Relaxed point defects in AgAcOSe (P4/nmm)

Each is one defect in a periodic cell, named by the atoms that it adds and removes. Nearby atoms may have rearranged, and its site needn't be the most stable one. Unless it was free, the lattice is the bulk crystal's, which may come from another functional.

O in place of one Ag atom (Ac12Ag11O13Se12, charge -3), loosely relaxed in r2SCAN:
48
Lattice="-4.2425 8.485 0 0 -4.2425 -9.5071 -8.485 -8.485 0" pbc="T T T"
Ag -5.439 -7.454 -9.5
Ag -7.594 -5.338 -9.497
Ag -3.271 -5.345 -9.48
Ag -7.519 -1.034 -9.505
Ag -5.308 1.074 -9.497
O -7.529 -3.114 -8.55
Se -9.635 -9.625 -7.751
Se -9.76 -5.478 -7.676
Se -5.289 -5.435 -7.672
Se -5.362 3.161 -7.749
Se -9.815 -0.979 -7.64
Se -5.23 -0.966 -7.644
Ac -7.526 -3.244 -6.208
Ac -11.749 -3.246 -6.059
Ac -3.25 -3.228 -6.064
Ac -7.554 -7.461 -6.041
Ac -7.502 1.016 -6.047
Ac -3.232 1.011 -6.043
O -5.421 -7.466 -4.784
O -3.251 -5.323 -4.788
O -9.673 -3.245 -4.78
O -5.351 -3.238 -4.798
O -1.143 -3.233 -4.753
O -7.513 -1.116 -4.844
O -5.352 1.022 -4.787
O -7.545 -9.599 -4.741
O -9.641 -7.497 -4.673
O -7.515 -5.363 -4.749
O -3.225 -1.12 -4.713
O -3.266 3.136 -4.741
Ac -5.422 -1.114 -3.55
Ac -9.621 -5.325 -3.493
Ac -5.394 -5.35 -3.518
Ac -9.625 -1.107 -3.536
Ac -5.392 3.121 -3.487
Ac -1.128 -1.122 -3.446
Se -7.506 0.97 -2.151
Se -7.476 -7.485 -1.767
Se -7.518 -3.2 -1.798
Se -3.286 0.989 -1.763
Se -3.263 5.246 -1.792
Se -3.263 -3.274 -1.75
Ag -9.612 1.024 -0.126
Ag -5.465 1.014 -0.129
Ag -7.504 -5.369 -0.03
Ag -9.729 -3.142 -0.015
Ag -1.057 0.928 -0.04
Ag -3.292 3.112 -0.015

O in place of one Ag atom (Ac12Ag11O13Se12, charge -2, atomic moments summing to 0.8 μB), loosely relaxed in r2SCAN:
48
Lattice="-4.2425 8.485 0 0 -4.2425 -9.5071 -8.485 -8.485 0" pbc="T T T"
Ag -3.148 -5.285 -9.477
Ag -7.51 -5.148 -9.493
Ag -0.898 -3.181 -9.488
Ag -3.126 -1.271 -9.368
Ag -7.324 -9.359 -9.264
Ag -11.585 -5.386 -9.314
Se -9.533 -9.518 -7.651
Se -9.495 -5.275 -7.709
Se -5.275 -5.236 -7.708
Se -5.297 -1.054 -7.696
Se -9.459 -0.979 -7.687
Se -5.292 3.199 -7.731
Ac -11.614 -3.154 -6.063
Ac -7.38 -7.369 -6.037
Ac -7.419 -3.109 -6.018
Ac -3.133 -3.138 -5.977
Ac -7.424 1.074 -5.983
Ac -3.125 1.056 -6.019
O -7.387 -9.515 -4.863
O -7.39 -5.226 -4.787
O -5.269 1.087 -4.764
O -3.152 3.193 -4.802
O -9.49 -7.401 -4.73
O -5.302 -7.365 -4.693
O -3.152 -5.26 -4.737
O -9.539 -3.137 -4.74
O -5.283 -3.135 -4.737
O -7.371 -1.013 -4.744
O -3.174 -1.031 -4.746
O -5.24 5.311 -4.743
Ac -9.516 -5.264 -3.484
Ac -5.294 -5.239 -3.45
Ac -5.283 -1 -3.456
Ac -5.256 3.192 -3.478
Ac -9.618 -1.008 -3.39
Ac -0.913 -1.031 -3.408
O -11.626 -0.808 -2.012
Se -3.136 -3.161 -1.77
Se -7.388 -3.054 -1.754
Se -3.141 0.983 -1.778
Se -7.418 1.116 -1.78
Se -7.398 -6.894 -1.674
Se -3.152 4.915 -1.707
Ag -9.522 -3.171 -0.016
Ag -5.264 -3.092 0
Ag -5.331 1.075 -0.029
Ag -7.501 3.135 -0.002
Ag -5.261 5.254 -0.004

O in place of one Ac atom (Ac11Ag12O13Se12, charge -3), loosely relaxed in r2SCAN:
48
Lattice="-4.2425 8.485 0 0 -4.2425 -9.5071 -8.485 -8.485 0" pbc="T T T"
Ag -11.62 -5.302 -9.495
Ag -3.169 -5.284 -9.487
Ag -9.525 -3.194 -9.485
Ag -0.988 -3.193 -9.468
Ag -7.41 -1.145 -9.482
Ag -7.4 -9.585 -9.437
Ag -5.397 -7.457 -9.352
Se -9.55 -9.53 -7.78
Se -9.465 -5.329 -7.793
Se -5.241 -1.096 -7.799
Se -5.283 3.12 -7.8
Se -5.292 -5.257 -7.73
Se -9.495 -1.113 -7.695
Ac -7.358 -7.501 -6.079
Ac -7.427 -3.215 -6.057
Ac -3.114 -3.177 -6.082
Ac -7.368 1.027 -6.128
Ac -3.123 1.142 -6.119
O -5.16 5.294 -4.954
O -9.485 -7.407 -4.877
O -3.159 -0.974 -4.899
O -5.283 1.021 -4.852
O -7.388 3.113 -4.893
O -7.322 -5.361 -4.815
O -5.24 -3.199 -4.804
O -7.326 -1.06 -4.827
O -9.445 1.048 -4.835
O -7.356 -9.315 -4.607
O -9.26 -3.208 -4.62
O -3.128 2.944 -4.612
O -1.988 -3.17 -3.792
Ac -9.522 -5.277 -3.567
Ac -5.227 -5.336 -3.57
Ac -9.517 -1.114 -3.573
Ac -5.228 -1.065 -3.576
Ac -0.942 -0.978 -3.557
Ac -5.196 3.124 -3.554
Se -7.367 -7.393 -1.774
Se -7.351 -3.215 -1.801
Se -7.374 1.03 -1.847
Se -3.123 1.015 -1.791
Se -3.171 5.307 -1.829
Se -3.386 -3.22 -1.602
Ag -9.498 -3.2 -0.07
Ag -7.402 -1.083 -0.052
Ag -5.271 1.045 -0.069
Ag -3.126 3.207 -0.058
Ag -5.321 5.291 -0.126

Se in place of one Ag atom (Ac12Ag11O12Se13, charge +3), loosely relaxed in r2SCAN:
48
Lattice="-4.2425 8.485 0 0 -4.2425 -9.5071 -8.485 -8.485 0" pbc="T T T"
Ag -5.123 -7.585 -9.487
Ag -3.15 -5.356 -9.492
Ag -5.277 -3.244 -9.492
Ag -7.154 -0.924 -9.499
Ag -5.228 1.119 -9.503
Ag -7.174 -5.695 -9.449
Se -9.506 -5.192 -7.865
Se -9.554 -1.153 -7.805
Se -9.554 -9.482 -7.747
Se -5.28 -5.342 -7.713
Se -5.284 -1.078 -7.7
Se -5.273 3.217 -7.742
Ac -3.167 -3.191 -6.053
Ac -7.423 -7.426 -6.003
Ac -11.726 -3.16 -6.035
Ac -7.381 -3.175 -6.029
Ac -3.227 1.045 -6.006
Ac -7.385 1.063 -6.01
O -7.44 -9.526 -4.758
O -9.552 -7.382 -4.764
O -7.439 -5.295 -4.765
O -9.56 -3.175 -4.825
O -5.289 -3.189 -4.766
O -3.188 -1.059 -4.759
O -9.538 1.038 -4.762
O -3.196 3.21 -4.785
O -1.075 -3.17 -4.749
O -7.416 -1.064 -4.731
O -5.322 1.058 -4.682
O -7.411 3.167 -4.733
Ac -9.585 -5.254 -3.502
Ac -5.303 -5.283 -3.521
Ac -9.563 -1.103 -3.518
Ac -5.278 -1.092 -3.475
Ac -1.095 -1.048 -3.489
Ac -5.277 3.224 -3.474
Se -7.437 -7.38 -1.77
Se -7.427 -3.194 -1.838
Se -3.173 -3.214 -1.801
Se -3.177 5.346 -1.801
Se -3.253 1.057 -1.746
Se -7.724 1.011 -1.427
Ag -11.757 -1.028 -0.055
Ag -7.52 -5.153 -0.003
Ag -9.622 -3.132 -0.008
Se -9.665 1.01 -0.002
Ag -1.14 1.124 -0.04
Ag -3.214 3.216 -0.001

Se in place of one Ag atom (Ac12Ag11O12Se13, charge +1), loosely relaxed in r2SCAN:
48
Lattice="-4.2425 8.485 0 0 -4.2425 -9.5071 -8.485 -8.485 0" pbc="T T T"
Ag -3.157 -5.337 -9.496
Ag -5.258 -3.187 -9.474
Ag -1.08 -3.182 -9.498
Ag -7.513 -9.396 -9.381
Ag -7.461 -5.369 -9.38
Ag -11.664 -5.328 -9.396
Ag -7.348 -0.953 -9.355
Se -9.566 -9.578 -7.718
Se -9.558 -5.354 -7.693
Se -5.293 -5.308 -7.698
Se -5.278 -1.071 -7.716
Se -9.555 -1.029 -7.726
Se -5.318 3.156 -7.708
Ac -11.665 -3.225 -6.055
Ac -7.439 -3.211 -6.065
Ac -3.17 -3.216 -6.058
Ac -7.449 -7.432 -6.009
Ac -7.409 1.046 -6.014
Ac -3.17 1.042 -6.017
O -7.444 -5.306 -4.758
O -9.552 -3.203 -4.773
O -5.31 -3.191 -4.798
O -11.67 -1.093 -4.761
O -7.427 -1.087 -4.753
O -3.174 -1.097 -4.764
O -7.405 3.165 -4.752
O -5.3 5.268 -4.772
O -9.546 -7.459 -4.696
O -9.547 1.03 -4.729
O -5.307 1.028 -4.712
O -3.183 3.166 -4.749
Ac -9.562 -5.302 -3.479
Ac -5.304 -5.284 -3.532
Ac -9.556 -1.115 -3.501
Ac -5.286 -1.118 -3.504
Ac -1.08 -1.126 -3.489
Ac -5.292 3.177 -3.477
Se -7.425 -3.228 -1.786
Se -3.173 -3.247 -1.776
Se -3.182 5.283 -1.801
Se -7.447 -7.502 -1.735
Se -7.406 0.966 -1.695
Se -3.183 1.019 -1.749
Se -9.548 1.682 -0.581
Ag -9.591 -3.107 -0.03
Ag -5.303 -3.058 -0.047
Ag -3.174 3.215 -0.004
Ag -5.257 5.344 -0.028

Se in place of one Ac atom (Ac11Ag12O12Se13, charge +1), loosely relaxed in r2SCAN:
48
Lattice="-4.2425 8.485 0 0 -4.2425 -9.5071 -8.485 -8.485 0" pbc="T T T"
Ag -7.433 -9.544 -9.456
Ag -9.577 -3.174 -9.462
Ag -1.022 -3.194 -9.468
Ag -3.167 -1.063 -9.5
Ag -11.657 -5.3 -9.416
Se -9.517 -1.005 -7.779
Se -5.347 3.154 -7.755
Se -9.569 -9.53 -7.739
Se -9.496 -5.323 -7.739
Se -5.323 -5.286 -7.743
Se -5.307 -1.076 -7.72
Ac -7.447 -7.452 -6.097
Ac -7.468 -3.184 -6.124
Ac -3.14 -3.193 -6.126
Ac -7.425 1.058 -6.066
Ac -3.151 1.065 -6.1
Se -11.668 -3.186 -5.363
O -5.31 -3.189 -4.888
O -5.367 -7.449 -4.777
O -7.486 -5.266 -4.803
O -3.133 -5.259 -4.774
O -11.672 -1.356 -4.761
O -7.472 -1.089 -4.78
O -3.116 -1.093 -4.807
O -5.248 1.07 -4.79
O -3.169 3.486 -4.756
O -9.545 -7.428 -4.74
O -9.884 -3.174 -4.725
O -4.962 5.292 -4.733
Ac -5.298 -1.091 -3.552
Ac -5.321 -5.268 -3.547
Ac -9.499 -5.329 -3.402
Ac -9.519 -1.012 -3.413
Ac -1.097 -1.034 -3.406
Ac -5.334 3.129 -3.42
Se -7.423 -3.197 -1.863
Se -3.181 -3.175 -1.871
Se -7.419 -7.44 -1.81
Se -7.421 1.059 -1.813
Se -3.178 1.075 -1.823
Se -3.199 5.312 -1.74
Ag -9.53 -3.188 -0.014
Ag -5.295 -3.168 -0.042
Ag -7.444 -1.088 -0.036
Ag -3.179 -1.086 -0.012
Ag -5.298 1.051 -0.031
Ag -7.432 3.183 -0.026
Ag -5.326 5.284 -0.004

Se in place of one Ac atom (Ac11Ag12O12Se13, charge -1), loosely relaxed in r2SCAN:
48
Lattice="-4.2425 8.485 0 0 -4.2425 -9.5071 -8.485 -8.485 0" pbc="T T T"
Ag -3.179 -1.059 -9.495
Ag -5.334 1.052 -9.474
Ag -7.448 -9.558 -9.402
Ag -11.676 -5.291 -9.392
Ag -9.601 -3.176 -9.429
Ag -1.038 -3.184 -9.449
Se -5.293 -5.283 -7.756
Se -9.494 -1.002 -7.764
Se -9.603 -9.519 -7.729
Se -9.501 -5.324 -7.749
Se -5.319 -1.093 -7.731
Se -5.381 3.152 -7.746
Ac -7.444 -7.457 -6.085
Ac -7.484 -3.204 -6.089
Ac -3.166 -3.2 -6.108
Ac -7.428 1.042 -6.073
Ac -3.191 1.078 -6.107
Se -11.833 -3.359 -5.128
O -9.624 -7.364 -4.778
O -5.293 -7.422 -4.808
O -7.422 -5.334 -4.776
O -5.304 -3.209 -4.829
O -7.42 -1.058 -4.793
O -3.156 -1.075 -4.819
O -5.288 1.062 -4.768
O -7.404 3.19 -4.757
O -3.251 3.253 -4.788
O -5.241 5.225 -4.816
O -7.486 -9.359 -4.683
O -9.412 -3.231 -4.69
Ac -5.307 -1.098 -3.551
Ac -9.5 -5.282 -3.46
Ac -5.32 -5.314 -3.523
Ac -9.6 -1.086 -3.548
Ac -1.058 -0.994 -3.499
Ac -5.383 3.103 -3.407
Se -3.174 -3.183 -1.86
Se -7.434 -7.402 -1.757
Se -7.392 -3.198 -1.807
Se -7.446 1.031 -1.803
Se -3.19 1.061 -1.812
Se -3.232 5.322 -1.695
Ag -9.541 -3.186 -0.014
Ag -5.292 -3.183 -0.036
Ag -7.444 -1.1 -0.008
Ag -3.177 -1.08 -0.039
Ag -5.311 1.047 -0.044
Ag -7.439 3.174 -0.04

Se in place of one Ac atom (Ac11Ag12O12Se13, charge -3), loosely relaxed in r2SCAN:
48
Lattice="-4.2425 8.485 0 0 -4.2425 -9.5071 -8.485 -8.485 0" pbc="T T T"
Ag -9.413 -7.46 -9.454
Ag -7.588 -1.051 -9.48
Ag -5.378 -7.452 -9.373
Ag -7.341 -5.249 -9.434
Ag -3.048 -1.03 -9.419
Ag -7.349 -9.558 -9.325
Ag -9.512 -3.169 -9.337
Se -5.514 3.005 -8.74
Se -9.53 -9.529 -7.667
Se -9.469 -5.325 -7.714
Se -5.305 -5.24 -7.603
Se -9.483 -1.035 -7.599
Se -5.267 -1.03 -7.631
Se -4.6 3.876 -6.725
Ac -7.39 -7.488 -5.968
Ac -7.44 -3.178 -5.996
Ac -7.38 1.126 -6.044
Ac -3.112 1.17 -5.963
Ac -3.076 -3.092 -5.931
O -7.347 -5.325 -4.763
O -7.368 -0.988 -4.789
O -9.455 1.086 -4.764
O -5.317 1.065 -4.751
O -9.495 -7.404 -4.744
O -3.2 -5.285 -4.74
O -5.29 -3.133 -4.725
O -3.184 -0.954 -4.696
O -9.263 -3.176 -4.556
O -7.395 -9.31 -4.496
O -1.326 -3.081 -4.369
O -3.12 2.965 -4.425
Ac -5.278 -5.275 -3.494
Ac -9.505 -5.239 -3.471
Ac -9.537 -1.084 -3.515
Ac -5.306 -1.004 -3.487
Ac -5.248 3.242 -3.495
Ac -0.99 -1.009 -3.394
Se -7.429 1.071 -1.762
Se -3.231 1.118 -1.762
Se -3.078 5.273 -1.793
Se -7.288 -7.304 -1.734
Se -7.342 -3.154 -1.725
Se -3.273 -3.176 -1.705
Ag -5.282 4.803 -0.294
Ag -11.359 -1.074 -0.165
Ag -3.76 -0.927 -0.188
Ag -0.985 1.315 -0.196
Ag -5.381 1.358 -0.017

Se in place of one Ac atom (Ac11Ag12O12Se13, charge -5), loosely relaxed in r2SCAN:
48
Lattice="-4.2425 8.485 0 0 -4.2425 -9.5071 -8.485 -8.485 0" pbc="T T T"
Ag -7.436 -5.268 -9.489
Ag -5.306 -3.176 -9.455
Ag -7.475 -1.076 -9.465
Ag -3.16 -1.075 -9.493
Ag -5.303 1.036 -9.462
Ag -9.525 -7.452 -9.444
Ag -5.304 -7.379 -9.42
Ag -3.143 -5.289 -9.45
Se -11.655 -3.254 -8.074
Se -5.277 -5.228 -7.665
Se -5.323 -1.106 -7.683
Se -9.222 -5.536 -7.591
Se -1.368 -0.88 -7.58
Se -9.308 -0.804 -7.578
Se -5.552 2.899 -7.565
Ac -7.397 -7.525 -5.98
Ac -7.489 -3.173 -6.016
Ac -3.125 -3.167 -5.989
Ac -3.216 1.162 -5.982
Ac -7.418 1.04 -5.927
O -9.568 -7.425 -4.774
O -7.362 -5.293 -4.809
O -3.215 -5.296 -4.678
O -5.303 -3.16 -4.739
O -3.244 -1.008 -4.712
O -9.504 1.075 -4.7
O -7.421 -9.464 -4.641
O -7.375 -1.067 -4.649
O -5.334 1.038 -4.617
O -9.294 -3.188 -4.546
O -1.308 -3.181 -4.549
O -3.206 2.992 -4.487
Ac -9.547 -5.282 -3.53
Ac -5.335 -5.3 -3.48
Ac -9.623 -1.105 -3.508
Ac -1.005 -1.069 -3.538
Ac -5.288 3.257 -3.46
Ac -5.298 -1.069 -3.441
Se -7.441 -7.331 -2.178
Se -7.37 -3.203 -1.705
Se -3.211 -3.181 -1.736
Se -3.178 1.024 -1.706
Se -7.429 1.068 -1.74
Se -3.197 5.322 -1.742
Ag -9.561 1.048 -0.153
Ag -11.65 -1.138 -0.073
Ag -1.047 1.07 -0.124
Ag -7.426 -5.278 -0.01

Se in place of one Ac atom (Ac11Ag12O12Se13, charge -2, atomic moments summing to 0.7 μB), loosely relaxed in r2SCAN:
48
Lattice="-4.2425 8.485 0 0 -4.2425 -9.5071 -8.485 -8.485 0" pbc="T T T"
Ag -9.417 -7.43 -9.464
Ag -7.365 -5.239 -9.468
Ag -7.566 -1.036 -9.493
Ag -3.092 -1.015 -9.46
Ag -5.389 -7.495 -9.414
Ag -9.52 -3.181 -9.389
Ag -7.372 -9.587 -9.317
Se -5.673 3.161 -8.35
Se -9.566 -9.505 -7.71
Se -9.473 -5.319 -7.72
Se -5.288 -1.03 -7.654
Se -5.338 -5.27 -7.649
Se -9.48 -1.046 -7.637
Se -4.216 4.049 -6.709
Ac -7.413 1.077 -6.054
Ac -7.38 -7.5 -5.978
Ac -7.45 -3.198 -5.983
Ac -3.129 -3.11 -5.996
Ac -3.099 1.142 -5.935
O -3.165 -5.282 -4.832
O -7.37 -1.01 -4.777
O -5.312 1.082 -4.809
O -9.481 -7.427 -4.74
O -7.323 -5.336 -4.745
O -5.272 -3.155 -4.73
O -3.181 -0.998 -4.725
O -9.465 1.074 -4.749
O -7.383 -9.317 -4.507
O -9.247 -3.197 -4.512
O -1.284 -3.125 -4.51
O -3.085 2.932 -4.342
Ac -5.246 -5.297 -3.511
Ac -9.54 -1.1 -3.482
Ac -5.301 -1.007 -3.519
Ac -5.25 3.226 -3.511
Ac -9.467 -5.264 -3.415
Ac -0.983 -1.042 -3.443
Se -7.429 1.078 -1.784
Se -3.229 1.102 -1.777
Se -7.32 -7.359 -1.709
Se -7.339 -3.161 -1.728
Se -3.195 -3.156 -1.712
Se -3.115 5.338 -1.743
Ag -3.812 -0.952 -0.287
Ag -1.025 1.299 -0.21
Ag -5.277 4.987 -0.171
Ag -11.509 -1.064 -0.024
Ag -5.396 1.348 -0.03

Se in place of one Ac atom (Ac11Ag12O12Se13, charge -4, atomic moments summing to 0.7 μB), loosely relaxed in r2SCAN:
48
Lattice="-4.2425 8.485 0 0 -4.2425 -9.5071 -8.485 -8.485 0" pbc="T T T"
Ag -5.318 -3.141 -9.473
Ag -3.192 -1.086 -9.482
Ag -7.445 -1.02 -9.482
Ag -5.339 1.071 -9.495
Ag -7.36 -9.645 -9.284
Ag -0.925 -3.285 -9.314
Se -9.215 -5.749 -7.668
Se -5.332 -5.18 -7.661
Se -11.125 -3.58 -7.717
Se -1.186 -1.072 -7.696
Se -5.33 -1.047 -7.697
Se -9.383 -0.693 -7.681
Se -5.584 3.009 -7.659
Ac -7.553 -3.182 -6.031
Ac -3.166 -3.166 -5.998
Ac -7.457 1.103 -5.964
Ac -3.204 1.159 -6.025
Ac -7.387 -7.545 -5.926
O -9.58 -7.445 -4.777
O -7.411 -5.317 -4.788
O -5.361 -3.148 -4.765
O -3.256 -0.986 -4.776
O -3.249 -5.273 -4.696
O -7.423 -1.036 -4.729
O -5.355 1.068 -4.715
O -1.321 -3.151 -4.576
O -9.523 1.084 -4.643
O -3.213 2.987 -4.567
O -7.424 -9.397 -4.498
O -9.323 -3.173 -4.534
Ac -9.595 -5.283 -3.527
Ac -5.367 -5.257 -3.475
Ac -1.063 -1.065 -3.502
Ac -5.326 -1.037 -3.498
Ac -5.287 3.269 -3.517
Ac -9.593 -1.109 -3.448
Se -7.566 -7.253 -1.888
Se -3.223 -3.16 -1.786
Se -7.435 1.112 -1.776
Se -7.377 -3.176 -1.745
Se -3.221 1.058 -1.74
Se -3.223 5.318 -1.744
Ag -9.46 1.068 -0.168
Ag -9.509 -3.342 -0.085
Ag -5.307 -3.033 -0.014
Ag -11.62 -1.176 -0.043
Ag -7.406 -1.014 -0.034
Ag -3.223 -0.999 -0.013

Ag in place of one O atom (Ac12Ag13O11Se12, charge +1), loosely relaxed in r2SCAN:
48
Lattice="-4.2425 8.485 0 0 -4.2425 -9.5071 -8.485 -8.485 0" pbc="T T T"
Ag -7.429 -9.475 -9.464
Ag -9.541 -7.367 -9.504
Ag -11.65 -5.34 -9.462
Ag -5.261 -3.179 -9.48
Ag -1.122 -3.214 -9.477
Ag -9.519 -3.16 -9.45
Ag -7.452 -1.003 -9.434
Se -9.589 -9.533 -7.756
Se -5.267 -5.365 -7.782
Se -5.27 -1.013 -7.764
Se -5.339 3.125 -7.769
Se -9.533 -5.276 -7.697
Se -9.584 -1.112 -7.657
Ac -7.098 -3.237 -6.281
Ac -11.942 -3.207 -6.234
Ac -3.167 -3.192 -6.051
Ac -7.413 -7.451 -6.03
Ac -7.426 1.032 -6.009
Ac -3.178 1.057 -6.026
O -7.406 -5.301 -4.785
O -3.178 -5.299 -4.755
O -5.266 -3.182 -4.797
O -1.089 -3.204 -4.78
Ag -9.491 -3.061 -4.813
O -3.177 -1.072 -4.758
O -5.299 1.055 -4.751
O -3.178 3.178 -4.764
O -9.539 -7.475 -4.74
O -5.309 -7.379 -4.705
O -11.657 -1.06 -4.723
O -7.424 -1.035 -4.722
Ac -5.313 -5.242 -3.47
Ac -5.32 -1.053 -3.485
Ac -1.047 -1.112 -3.471
Ac -5.289 3.166 -3.48
Ac -9.54 -5.544 -3.353
Ac -9.548 -0.735 -3.232
Se -7.503 -3.202 -1.839
Se -3.196 -3.212 -1.797
Se -3.191 1.024 -1.773
Se -3.133 5.318 -1.815
Se -7.447 -7.402 -1.685
Se -7.388 1.112 -1.713
Ag -5.363 -3.26 -0.067
Ag -3.205 -1.134 -0.055
Ag -3.174 3.206 -0.073
Ag -5.27 5.298 -0.126
Ag -7.428 -1.09 -0.017

Ag in place of one O atom (Ac12Ag13O11Se12, charge +3), loosely relaxed in r2SCAN:
48
Lattice="-4.2425 8.485 0 0 -4.2425 -9.5071 -8.485 -8.485 0" pbc="T T T"
Ag -5.358 -3.185 -9.5
Ag -7.495 -1.065 -9.493
Ag -9.358 -7.351 -9.426
Ag -11.553 -5.182 -9.385
Ag -3.158 -1.399 -9.378
Ag -5.682 1.083 -9.395
Se -5.337 3.2 -7.754
Se -9.508 -9.519 -7.749
Se -5.308 -5.332 -7.747
Se -9.564 -1.08 -7.726
Se -5.306 -1.063 -7.732
Se -9.463 -5.214 -7.641
Ac -11.831 -3.176 -6.428
Ac -7.279 -3.169 -6.159
Ac -7.366 -7.439 -6.061
Ac -3.157 -3.187 -6.089
Ac -7.41 1.075 -6.086
Ac -3.132 1.07 -6.071
O -9.467 -7.502 -4.756
O -5.304 -7.376 -4.754
O -3.171 -5.293 -4.785
O -7.485 -5.227 -4.779
O -5.293 -3.164 -4.835
O -11.442 -1.305 -4.759
O -7.49 -1.1 -4.787
O -3.146 -1.037 -4.804
O -5.266 1.088 -4.821
O -2.973 3.384 -4.769
O -5.256 5.289 -4.824
Ac -5.291 -5.217 -3.502
Ag -11.37 -3.182 -3.478
Ac -1.111 -1.102 -3.493
Ac -5.278 -1.041 -3.538
Ac -5.341 3.15 -3.523
Ac -9.404 -5.563 -3.357
Ac -9.401 -0.785 -3.345
Se -7.503 -3.163 -1.872
Se -3.222 -3.183 -1.856
Se -3.155 1.039 -1.865
Se -7.368 -7.458 -1.78
Se -7.364 1.116 -1.815
Se -3.297 5.211 -1.099
Ag -7.382 -5.277 -0.051
Ag -5.322 -3.181 -0.092
Ag -3.294 -0.992 -0.07
Ag -1.028 0.979 -0.065
Ag -7.382 -1.047 -0.036
Ag -9.458 1.071 -0.011

Ag in place of one O atom (Ac12Ag13O11Se12, charge +2, atomic moments summing to 0.5 μB), loosely relaxed in r2SCAN:
48
Lattice="-4.2425 8.485 0 0 -4.2425 -9.5071 -8.485 -8.485 0" pbc="T T T"
Ag -9.467 -3.175 -9.5
Ag -5.365 -3.178 -9.462
Ag -7.518 -1.06 -9.485
Ag -11.566 -5.217 -9.408
Ag -3.168 -1.327 -9.409
Ag -5.728 1.092 -9.325
Se -9.511 -9.528 -7.77
Se -5.333 3.213 -7.752
Se -5.321 -5.321 -7.735
Se -9.483 -5.245 -7.666
Se -9.564 -1.093 -7.701
Se -5.32 -1.068 -7.718
Ac -11.823 -3.193 -6.371
Ac -7.364 -7.464 -6.083
Ac -7.307 -3.174 -6.105
Ac -3.164 -3.178 -6.093
Ac -7.384 1.098 -6.087
Ac -3.135 1.066 -6.07
O -9.474 -7.523 -4.795
O -5.272 -7.348 -4.789
O -7.454 -5.259 -4.774
O -3.15 -5.274 -4.781
O -5.294 -3.165 -4.81
O -11.548 -1.148 -4.768
O -7.446 -1.056 -4.772
O -3.141 -1.057 -4.789
O -5.266 1.076 -4.805
O -3.062 3.243 -4.783
O -5.252 5.287 -4.848
Ac -5.266 -5.224 -3.5
Ag -11.008 -3.165 -3.525
Ac -1.039 -1.131 -3.508
Ac -5.257 -1.034 -3.517
Ac -5.274 3.173 -3.527
Ac -9.388 -5.63 -3.373
Ac -9.376 -0.734 -3.361
Se -7.352 -7.447 -1.758
Se -7.494 -3.175 -1.84
Se -3.232 -3.187 -1.835
Se -3.147 1.025 -1.836
Se -7.345 1.12 -1.79
Se -3.454 5.238 -1.25
Ag -5.351 -3.181 -0.08
Ag -3.321 -0.99 -0.058
Ag -1.032 0.996 -0.05
Ag -7.394 -5.272 -0.038
Ag -9.493 -3.139 -0.015
Ag -7.424 -1.068 -0.03

Ag in place of one Se atom (Ac12Ag13O12Se11, charge +1), loosely relaxed in r2SCAN:
48
Lattice="-4.2425 8.485 0 0 -4.2425 -9.5071 -8.485 -8.485 0" pbc="T T T"
Ag -9.517 -7.435 -9.473
Ag -11.657 -5.288 -9.467
Ag -3.178 -1.069 -9.472
Ag -5.347 1.074 -9.471
Se -9.548 -9.543 -7.754
Se -9.547 -5.318 -7.753
Se -5.303 -5.297 -7.752
Se -5.288 -1.054 -7.765
Se -5.305 3.188 -7.76
Se -9.543 -1.065 -7.746
Ac -7.405 -7.443 -6.059
Ac -7.427 1.057 -6.077
Ac -3.191 1.078 -6.061
Ac -11.661 -3.181 -6.016
Ac -7.427 -3.19 -6.037
Ac -3.183 -3.182 -6.036
O -9.544 -7.424 -4.791
O -5.296 -7.427 -4.777
O -7.41 -5.319 -4.779
O -3.189 -5.305 -4.787
O -5.303 -3.187 -4.767
O -7.41 -1.058 -4.783
O -3.194 -1.037 -4.783
O -5.316 1.058 -4.784
O -9.553 -3.192 -4.728
O -11.667 -1.072 -4.722
O -3.181 3.196 -4.718
O -5.291 5.31 -4.731
Ac -9.507 -5.335 -3.501
Ac -5.298 -5.298 -3.489
Ac -5.309 -1.057 -3.493
Ac -9.498 -1.021 -3.505
Ac -1.102 -1.021 -3.511
Ac -5.35 3.147 -3.507
Se -7.411 -7.492 -1.788
Se -7.459 -3.209 -1.797
Se -3.139 -3.165 -1.803
Se -7.424 1.054 -1.806
Se -3.184 1.131 -1.79
Ag -3.188 5.309 -1.712
Ag -7.395 -5.338 -0.028
Ag -5.298 -3.185 -0.027
Ag -7.407 -1.076 -0.023
Ag -3.217 -1.023 -0.043
Ag -9.509 1.07 -0.015
Ag -5.332 1.051 -0.027
Ag -1.051 1.059 -0.033
Ag -7.445 3.188 -0.025

Ag in place of one Se atom (Ac12Ag13O12Se11, charge -1), loosely relaxed in r2SCAN:
48
Lattice="-4.2425 8.485 0 0 -4.2425 -9.5071 -8.485 -8.485 0" pbc="T T T"
Ag -7.473 -9.484 -9.503
Ag -5.297 -7.443 -9.468
Ag -3.136 -5.369 -9.497
Ag -7.392 -5.293 -9.486
Ag -9.518 -3.162 -9.496
Ag -5.305 -3.205 -9.493
Ag -1.063 -3.173 -9.494
Ag -7.432 -1.086 -9.466
Se -9.631 -9.47 -7.843
Se -5.219 3.121 -7.836
Se -5.283 -5.313 -7.715
Se -9.584 -1.068 -7.707
Se -9.471 -5.241 -7.616
Se -5.376 -1.14 -7.605
Ac -3.172 -3.189 -6.057
Ac -7.412 1.044 -6.057
Ac -3.181 1.073 -6.068
Ac -7.432 -7.426 -6.019
Ac -11.666 -3.179 -6.011
Ac -7.429 -3.187 -6.006
O -5.304 -7.419 -4.788
O -3.178 -5.304 -4.792
O -5.285 -3.201 -4.775
O -3.162 -1.055 -4.795
O -5.296 1.056 -4.789
O -9.557 -7.43 -4.747
O -7.422 -5.312 -4.732
O -9.572 -3.172 -4.699
O -11.684 -1.072 -4.717
O -7.423 -1.048 -4.748
O -3.183 3.201 -4.715
O -5.294 5.303 -4.737
Ac -9.527 -5.303 -3.455
Ac -5.292 -5.298 -3.48
Ac -5.294 -1.069 -3.509
Ac -1.092 -1.052 -3.465
Ac -5.336 3.154 -3.467
Ac -9.515 -1.02 -3.449
Se -7.433 -7.345 -1.799
Se -7.306 -3.181 -1.833
Se -3.304 -3.181 -1.837
Se -3.163 0.971 -1.804
Se -7.418 1.06 -1.79
Ag -3.169 5.33 -1.771
Ag -9.509 -2.974 -0.183
Ag -3.376 3.161 -0.15
Ag -5.345 5.09 -0.232
Ag -11.499 -1.007 -0.107
